Relaxed structures: amorphous Si74N17O9 at 2.383 g/cm³

A learned potential made each cell by melting and quenching, and DFT then relaxed it at 0 K.

A cell of the glass, at a fixed density (N16O9Si72), relaxed in r2SCAN+rVV10:
97
Lattice="11.8537 0 0 0 11.8537 0 0 0 11.8537" pbc="T T T"
Si 3.773 0.504 0.091
Si 5.197 7.901 0.135
N 8.883 0.24 0.216
Si 10.829 8.529 0.196
Si 0.448 5.172 0.255
Si 11.842 1.665 0.372
Si 10.528 3.583 0.504
Si 2.485 10.37 0.495
Si 7.552 5.634 0.918
N 6.341 10.901 0.935
Si 0.173 10.282 1.179
Si 3.686 4.043 1.386
Si 8.882 8.978 1.434
Si 8.013 11.225 1.438
Si 5.172 5.964 1.481
Si 4.689 1.93 1.681
Si 6.747 3.011 1.669
Si 5.509 9.593 1.808
Si 0.735 5.829 2.439
Si 3.267 9.344 2.448
Si 0.673 1.737 2.607
Si 10.463 2.974 2.734
N 7.838 0.384 2.859
Si 1.837 3.795 2.893
Si 8.524 5.778 3.172
N 6.347 9.788 3.327
Si 2.423 7.211 3.476
Si 9.075 8.036 3.622
Si 0.317 10.637 3.557
Si 8.717 1.691 3.701
Si 10.716 5.046 3.686
Si 6.858 4.103 3.758
Si 4.667 6.229 3.773
Si 4.184 1.185 3.863
Si 2.744 10.967 3.974
Si 6.789 11.336 3.953
N 5.208 4.576 4.255
Si 11.368 0.736 4.466
N 5.66 0.573 4.624
N 7.493 2.671 4.553
Si 7.251 9.003 4.657
Si 11.035 8.944 4.796
N 9.662 0.856 4.914
Si 4.212 3.346 5.05
Si 1.926 3.72 5.238
N 7.761 10.596 5.206
Si 0.938 7.496 5.379
Si 6.472 1.753 5.625
Si 0.188 5.303 5.594
Si 5.448 7.658 5.575
N 3.293 10.512 5.561
Si 1.063 1.618 5.972
Si 8.715 11.756 6.051
N 5.284 2.775 6.301
Si 3.839 9.153 6.552
Si 2.667 11.822 6.578
N 7.499 0.955 6.734
O 5.647 6.456 6.709
O 11.287 4.978 7.015
Si 10.713 9.794 7.082
Si 1.873 8.229 7.391
N 9.64 11.176 7.351
Si 1.113 10.457 7.814
Si 5.206 3.039 7.979
Si 0.059 1.642 8.124
Si 7.027 0.568 8.346
Si 5.71 5.949 8.253
Si 4.001 0.39 8.44
O 3.685 3.457 8.405
O 6.138 4.354 8.361
O 1.644 5.12 8.426
Si 0.056 4.687 8.474
Si 9.995 8.006 8.476
N 5.495 1.446 8.643
Si 9.977 0.34 8.749
Si 4.417 9.963 8.721
O 11.776 3.127 8.839
O 4.188 5.974 8.907
O 6.749 6.942 8.979
Si 1.768 0.467 9.227
Si 3.069 4.785 9.162
N 8.445 1.029 9.306
Si 6.593 10.302 9.294
Si 7.814 8.182 9.409
O 11.063 5.487 9.581
Si 1.252 8.237 9.666
Si 10.979 9.495 9.961
N 10.594 11.209 10.055
Si 11.584 6.723 10.595
Si 3.347 8.951 10.631
Si 7.912 1.22 10.958
Si 1.997 1.769 11.102
Si 5.96 11.641 11.236
Si 2.404 4.083 11.291
Si 7.546 7.76 11.712
Si 10.569 11.701 11.727
Si 8.229 3.475 11.784

A cell of the glass, at a fixed density (N18O9Si76), relaxed in r2SCAN+rVV10:
103
Lattice="12.0813 0 0 0 12.0813 0 0 0 12.0813" pbc="T T T"
O 5.258 1.182 0.047
Si 4.128 5.721 0.061
Si 0.366 2.356 0.225
N 5.157 10.654 0.22
Si 4.168 12.07 0.233
Si 1.836 5.655 0.493
Si 4.213 9.14 0.463
Si 9.016 3.252 0.572
Si 0.292 10.94 0.567
Si 8.415 6.86 0.712
Si 9.585 9.723 0.72
Si 10.924 6.907 1.065
N 9.608 8.069 1.172
Si 1.913 9.329 1.178
N 7.956 10.277 1.185
O 3.175 0.282 1.478
Si 1.541 0.653 1.467
N 10.863 10.692 1.501
Si 10.844 2.734 1.898
Si 5.283 5.908 2.147
Si 5.268 8.277 2.392
Si 7.741 3.332 2.561
N 10.274 1.239 2.675
Si 7.586 5.689 2.651
Si 1.347 5.824 2.679
Si 7.139 9.706 2.657
Si 10.817 11.702 2.939
Si 1.561 8.137 3.202
Si 11.188 6.099 3.264
Si 5.935 2.173 3.588
Si 0.93 0.415 3.755
Si 9.168 2.017 3.809
Si 4.595 4.252 3.806
Si 6.261 11.736 3.806
N 8.092 8.797 3.876
Si 11.023 3.89 3.979
N 9.676 11.023 4.048
Si 2.284 4.39 4.192
Si 11.535 8.159 4.304
Si 7.389 7.288 4.503
Si 9.56 9.398 4.6
Si 8.447 0.005 4.701
Si 0.823 2.645 4.675
Si 5.148 8.105 4.761
Si 2.909 7.656 5.074
Si 2.457 11.592 5.439
Si 9.397 3.366 5.846
Si 4.908 11.846 5.767
Si 6.022 1.977 6.014
Si 5.638 4.366 5.964
Si 1.707 5.861 5.961
N 8.13 6.832 6.031
N 8.741 0.024 6.414
Si 7.892 5.097 6.449
Si 0.013 7.465 6.443
N 9.324 9.378 6.356
Si 2.683 9.484 6.452
Si 4.983 9.494 6.745
Si 8.157 1.533 7.033
Si 1.032 2.642 7.018
Si 9.13 7.822 7.104
N 10.62 6.959 7.199
Si 9.519 10.829 7.305
Si 1.461 0.376 7.441
Si 11.004 3.429 7.515
Si 2.217 4.575 7.822
Si 4.453 5.33 7.779
Si 1.023 8.941 7.979
Si 11.812 10.919 8.242
Si 10.753 5.623 8.293
Si 5.174 7.587 8.439
O 2.74 0.309 8.488
N 8.482 1.492 8.744
N 8.544 8.039 8.739
Si 8.565 4.958 8.821
N 8.677 10.771 8.822
O 5.278 4.57 9.018
Si 9.519 2.862 9.23
Si 7.321 6.861 9.29
Si 0.772 5.541 9.378
O 5.215 0.434 9.548
Si 3.643 0.849 9.669
Si 8.64 0.114 9.781
O 3.712 2.488 9.792
Si 8.636 9.376 9.842
Si 1.693 7.651 9.893
Si 4.958 3.501 10.171
O 6.346 2.652 10.364
N 10.126 0.315 10.644
Si 11.132 10.968 10.585
Si 6.15 1.09 10.748
Si 4.115 7.621 10.686
N 7.209 9.308 10.814
O 3.128 0.112 11.036
N 9.902 9.752 11.043
N 7.398 12.074 11.001
Si 10.379 1.911 11.222
Si 0.251 4.509 11.406
Si 6.711 7.678 11.367
O 4.599 4.271 11.526
Si 9.937 5.215 11.684
Si 6.899 10.621 11.885
Si 0.834 7.682 12.051

A cell of the glass, at a fixed density (N16O9Si72), relaxed in r2SCAN+rVV10:
97
Lattice="11.8537 0 0 0 11.8537 0 0 0 11.8537" pbc="T T T"
Si 11.741 8.041 0.582
N 1.686 3.053 0.846
Si 11.761 3.25 0.846
Si 7.848 8.594 0.889
Si 10.003 9.667 0.99
Si 6.726 4.692 1.103
Si 4.285 5.223 1.05
Si 10.389 6.158 1.175
Si 10.577 1.341 1.391
Si 6.582 2.464 1.691
Si 3.86 7.437 1.742
O 6.624 9.241 1.837
Si 6.265 10.865 1.76
Si 2.904 3.559 2.101
Si 1.695 8.495 2.148
Si 1.944 10.912 2.128
Si 8.515 6.873 2.203
O 7.493 5.569 2.275
Si 8.642 1.897 2.699
Si 11.201 4.553 2.667
Si 4.602 2.034 2.93
Si 4.133 11.517 2.895
Si 11.785 0.17 3.029
O 4.658 7.469 3.215
Si 9.887 10.537 3.336
Si 7.772 11.731 3.449
O 8.74 7.499 3.71
Si 9.855 3.307 4.185
Si 2.153 4.199 4.338
Si 0.993 7.686 4.294
Si 0.054 5.532 4.643
Si 5.228 7.737 4.681
O 5.375 9.283 5.03
Si 4.529 10.715 5.041
O 6.588 6.979 5.079
Si 5.237 2.487 5.231
Si 8.223 7.08 5.188
Si 6.304 0.355 5.35
Si 11.594 0.938 5.268
Si 2.456 6.234 5.349
N 10.651 2.396 5.54
Si 9.023 4.956 5.631
Si 10.552 10.661 5.666
O 4.078 7.149 5.764
Si 0.529 9.145 6.099
Si 2.992 2.786 6.152
Si 7.135 3.673 6.312
O 8.671 8.223 6.258
Si 2.553 10.526 6.38
Si 1.678 0.835 6.588
N 8.23 2.398 6.934
Si 9.897 2.841 7.119
N 9.907 4.593 7.13
N 2.429 6.009 7.097
Si 7.496 0.85 7.256
Si 3.932 6.801 7.449
N 2.905 3.427 7.817
O 5.26 5.968 7.768
Si 9.165 8.519 7.831
Si 9.152 11.016 7.783
Si 11.469 7.887 8.039
Si 6.655 5.141 8.114
Si 10.808 5.55 8.291
Si 2.076 4.862 8.355
Si 3.47 9.842 8.419
N 3.666 8.095 8.505
N 10.522 2.233 8.627
Si 5.754 1.46 8.731
N 0.363 4.578 8.765
Si 1.245 0.676 8.929
Si 3.465 2.14 8.891
Si 10.723 0.46 9.08
Si 8.186 6.699 9.103
Si 5.289 11.079 9.234
N 9.602 5.733 9.629
Si 11.598 3.177 9.674
N 3.046 5.608 9.686
Si 7.302 10.08 9.713
Si 1.796 10.473 9.941
Si 3 7.38 10.012
N 0.929 2.024 10.128
N 6.471 2.305 10.127
Si 6.492 4.065 10.195
Si 0.762 8.333 10.172
N 3.488 2.91 10.501
Si 4.093 4.544 10.679
Si 6.901 7.981 10.699
N 10.885 3.768 11.167
Si 9.525 4.953 11.195
Si 2.203 2.096 11.332
N 7.692 4.637 11.434
Si 6.411 1.281 11.527
Si 7.909 11.408 11.54
Si 10.19 11.685 11.492
Si 4.636 8.414 11.585
Si 4.829 11.051 11.559
Si 2.566 11.626 11.817

A cell of the glass, at a fixed density (N18O9Si76), relaxed in r2SCAN+rVV10:
103
Lattice="12.0813 0 0 0 12.0813 0 0 0 12.0813" pbc="T T T"
Si 7.016 6.286 0.04
Si 3.572 2.808 0.373
O 8.507 3.594 0.435
Si 9.664 7.462 0.833
Si 6.455 9.081 0.754
Si 10.06 3.688 1.049
Si 2.219 11.344 1.088
N 3.119 9.845 1.371
Si 10.929 11.799 1.426
O 6.748 5.69 1.516
Si 2.102 8.413 1.459
Si 1.406 2.988 1.583
N 0.53 11.263 1.701
Si 6.579 0.287 1.847
Si 2.962 6.273 1.805
Si 5.406 2.442 1.903
Si 0.808 5.317 1.908
Si 8.326 8.883 2.143
Si 4.693 9.83 2.141
Si 10.509 5.692 2.199
Si 10.385 1.928 2.435
N 5.154 11.496 2.366
N 2.636 0.237 2.461
Si 6.219 4.534 2.552
Si 9.537 10.679 2.932
Si 1.283 11.593 3.278
Si 4.091 0.361 3.356
Si 0.851 8.72 3.391
N 4.679 1.992 3.507
Si 0.29 2.289 3.583
Si 4.446 5.693 3.559
N 4.518 9.093 3.761
Si 7.953 0.054 3.932
Si 10.673 8.911 3.967
N 1.741 10.106 4.073
N 0.537 0.654 4.246
Si 7.972 7.902 4.247
Si 8.972 2.084 4.305
Si 9.127 5.798 4.253
Si 7.481 3.949 4.438
Si 5.489 7.696 4.404
N 3.609 4.557 4.636
Si 0.907 6.856 4.756
Si 3.345 9.961 4.755
Si 4.49 3.041 4.88
N 3.853 11.634 4.871
N 6.038 3.686 5.506
Si 12.027 3.595 5.643
Si 2.365 5.281 5.623
Si 11.071 5.785 5.571
Si 11.926 0.206 5.784
Si 11.13 10.035 5.94
N 3.664 2.091 6.097
Si 8.871 9.495 6.13
Si 10.377 1.865 6.189
N 3.233 9.18 6.281
Si 7.526 11.413 6.274
Si 3.719 0.373 6.395
N 1.509 3.946 6.391
Si 2.012 7.93 6.553
Si 5.988 7.415 6.767
N 2.875 6.445 6.877
Si 8.32 7.447 6.894
Si 5.642 4.163 7.147
Si 2.738 3.058 7.266
Si 1.575 0.211 7.383
N 5.663 5.879 7.513
Si 4.55 9.247 7.475
Si 5.51 11.412 7.589
Si 8.98 0.646 7.695
N 3.981 4.147 7.695
Si 10.222 6.233 7.722
Si 0.221 9 7.671
O 8.811 3.597 8.021
Si 3.98 5.839 8.048
O 6.332 2.998 8.056
Si 7.762 2.455 8.571
Si 0.496 10.939 8.848
Si 10.102 4.188 8.868
Si 1.813 1.893 9.006
Si 11.176 7.728 9.201
Si 10.575 0.099 9.437
Si 11.618 2.304 9.649
Si 3.931 9.315 9.774
Si 3.454 6.863 10.088
Si 5.311 11.433 10.067
O 7.672 2.613 10.212
Si 1.062 6.927 10.178
O 9.405 4.597 10.309
Si 1.954 10.395 10.524
Si 3.309 0.994 10.768
Si 8.072 3.976 11.005
O 6.83 5.058 11.047
Si 10.619 8.876 11.282
Si 9.73 11.134 11.444
N 2.365 11.806 11.541
Si 0.923 5.169 11.64
Si 0.83 8.703 11.645
Si 11.918 3.146 11.811
Si 3.285 5.137 11.83
Si 7.181 11.152 11.824
O 6.161 7.666 11.946
O 8.572 6.653 11.962

A cell of the glass, at a fixed density (N16O9Si72), relaxed in r2SCAN+rVV10:
97
Lattice="11.8537 0 0 0 11.8537 0 0 0 11.8537" pbc="T T T"
Si 1.761 4.773 0.185
Si 9.925 3.532 0.265
Si 8.672 10.95 0.345
Si 3.406 3.032 0.414
O 9.719 9.759 0.497
Si 5.828 7.012 0.671
Si 0.277 8.102 0.752
N 5.062 9.998 0.989
O 8.832 4.357 1.147
Si 5.987 1.511 1.154
O 10.701 2.511 1.277
Si 4.089 8.575 1.41
Si 4.545 11.582 1.386
O 8.568 11.762 1.729
Si 0.735 11.639 1.835
Si 4.986 3.324 2.315
Si 11.566 1.919 2.55
Si 1.858 5.368 2.538
Si 6.141 5.54 2.507
Si 11.801 6.715 2.534
Si 8.352 4.835 2.648
Si 0.054 9.482 2.662
Si 2.744 11.454 2.962
Si 8.746 11.607 3.367
Si 3.414 9.266 3.539
Si 9.733 6.535 3.583
Si 1.215 3.356 3.77
Si 9.898 9.569 3.797
O 7.187 11.746 3.799
Si 3.006 6.991 3.948
N 8.974 8.088 3.925
Si 10.01 1.51 4.275
Si 5.348 6.728 4.373
Si 2.377 1.348 4.493
Si 4.594 2.026 4.484
Si 8.624 3.398 4.547
N 6.243 8.232 4.776
Si 6.118 0.125 5.015
Si 0.584 9.034 5.023
Si 5.23 9.69 4.975
Si 7.891 7.996 5.288
N 10.828 9.742 5.297
Si 9.42 5.405 5.609
Si 1.599 6.767 5.79
Si 1.078 4.404 6.014
N 8.064 6.44 6.058
Si 7.159 2.592 6.252
N 6.959 0.804 6.4
Si 4.967 3.355 6.369
Si 4.998 5.64 6.361
Si 1.218 0.646 6.506
Si 10.636 0.952 6.496
N 8.369 9.145 6.483
Si 9.916 9.893 6.731
Si 1.831 10.174 6.755
Si 4.068 9.549 6.963
Si 3.462 7.26 7.131
Si 11.001 4.927 7.213
N 9.514 11.556 7.155
Si 6.981 6.171 7.433
Si 7.868 0.118 7.743
Si 1.757 2.631 7.758
Si 10.416 2.805 7.936
N 10.733 8.988 7.944
N 6.459 7.772 8.043
Si 7.689 8.959 8.077
Si 8.152 3.011 8.32
N 7.059 10.561 8.382
Si 3.994 2.821 8.468
Si 0.529 9.141 8.494
N 3.643 7.316 8.87
Si 5.361 10.453 8.853
N 7.803 1.375 8.99
N 0.859 7.458 9.14
Si 11.303 6.322 9.176
Si 9.745 8.175 9.196
Si 7.93 5.137 9.323
Si 5.298 7.609 9.351
Si 4.529 0.775 9.472
Si 0.193 2.434 9.534
Si 2.363 7.159 9.999
Si 0.069 10.973 9.962
N 5.392 9.187 10.11
Si 3.993 4.444 10.382
Si 5.942 5.714 10.533
Si 8.175 1.404 10.648
N 2.632 5.576 10.718
Si 11.608 4.494 10.826
O 9.096 0.14 11.049
O 9.031 2.705 11.044
Si 10.723 9.255 11.121
Si 3.398 0.797 11.467
O 6.844 1.475 11.63
O 7.332 10.303 11.617
Si 1.643 11.033 11.592
Si 6.095 9.282 11.697
Si 2.339 8.72 11.786

A cell of the glass, at a fixed density (N18O9Si76), relaxed in r2SCAN+rVV10:
103
Lattice="12.0813 0 0 0 12.0813 0 0 0 12.0813" pbc="T T T"
Si 3.836 2.667 0.017
Si 8.929 0.284 0.06
Si 5.739 8.24 0.349
Si 5.688 11.382 0.471
Si 5.83 5.863 0.815
Si 9.494 10.238 0.777
Si 2.671 0.965 1.142
O 9.647 7.137 1.134
Si 0.175 1.397 1.193
Si 3.755 4.778 1.162
Si 4.091 9.666 1.264
Si 7.215 1.367 1.411
Si 7.44 9.385 1.611
O 11.799 2.891 1.738
Si 11.774 10.036 1.699
N 5.938 0.215 1.952
Si 8.678 7.604 2.432
N 3.34 0.784 2.82
O 0.135 5.262 2.79
Si 6.998 5.994 2.819
Si 11.829 11.968 2.973
Si 0.132 3.663 3.104
Si 2.794 8.881 3.094
Si 5.708 9.848 3.108
Si 0.501 8.391 3.219
Si 4.997 0.426 3.38
N 1.795 3.231 3.447
Si 2.932 4.584 3.441
Si 7.316 2.107 3.595
Si 1.138 6.213 3.722
Si 2.242 1.596 3.9
N 5.71 6.494 3.937
N 0.774 0.755 4.108
Si 7.848 4.296 4.144
Si 4.779 7.972 4.06
N 5.629 1.838 4.16
N 11.056 3.524 4.349
Si 9.717 8.494 4.36
Si 10.262 10.879 4.392
N 5.456 11.079 4.361
Si 8.886 0.693 4.613
N 4.142 4.251 4.67
Si 1.5 9.599 5.03
Si 9.935 4.652 5.12
Si 5.359 5.386 5.225
Si 4.521 2.636 5.264
N 3.075 1.72 5.414
Si 10.491 2.243 5.413
N 6.77 4.427 5.534
Si 0.214 0.94 5.802
Si 8.002 9.024 5.889
Si 6.07 10.503 5.925
Si 10.431 6.796 5.986
Si 0.687 6.25 6.087
Si 11.859 10.826 6.135
Si 4.309 7.991 6.311
N 9.793 3.496 6.475
Si 7.824 0.943 6.596
N 4.816 6.306 6.596
Si 6.825 3.12 6.683
Si 2.015 8.065 6.748
Si 1.975 2.039 6.787
N 5.155 2.702 6.854
N 5.031 9.467 6.961
N 6.68 11.75 7.001
Si 1.773 4.527 7.293
Si 8.557 7.32 7.478
Si 3.863 5.491 7.838
Si 9.168 3.175 8.035
Si 9.044 9.562 8.007
N 7.54 3.678 8.166
Si 9.632 0.895 8.298
Si 11.378 10.159 8.334
Si 4.533 3.346 8.365
Si 7.133 10.984 8.563
Si 5.085 9.896 8.691
Si 1.344 8.925 8.834
Si 1.997 0.677 8.891
Si 6.512 3.328 9.515
Si 1.322 4.131 9.538
Si 3.007 10.696 9.469
O 11.847 3.689 9.616
Si 7.716 6.841 9.657
Si 2.942 2.508 9.937
Si 11.999 11.842 9.875
Si 7.987 0.542 9.959
Si 10.392 3.097 9.971
Si 4.408 6.278 9.964
Si 5.76 8.171 10.072
N 6.783 1.789 10.222
O 9.067 6.875 10.602
Si 6.406 5.227 10.745
O 1.473 5.268 10.702
Si 0.829 8.172 11.008
Si 10.894 1.219 11.337
O 11.529 7.333 11.298
Si 2.692 6.009 11.528
O 9.687 9.222 11.545
Si 5.845 1.554 11.669
Si 9.984 7.619 11.685
Si 0.655 10.369 11.694
O 2.008 7.456 11.917
Si 2.858 11.042 11.89
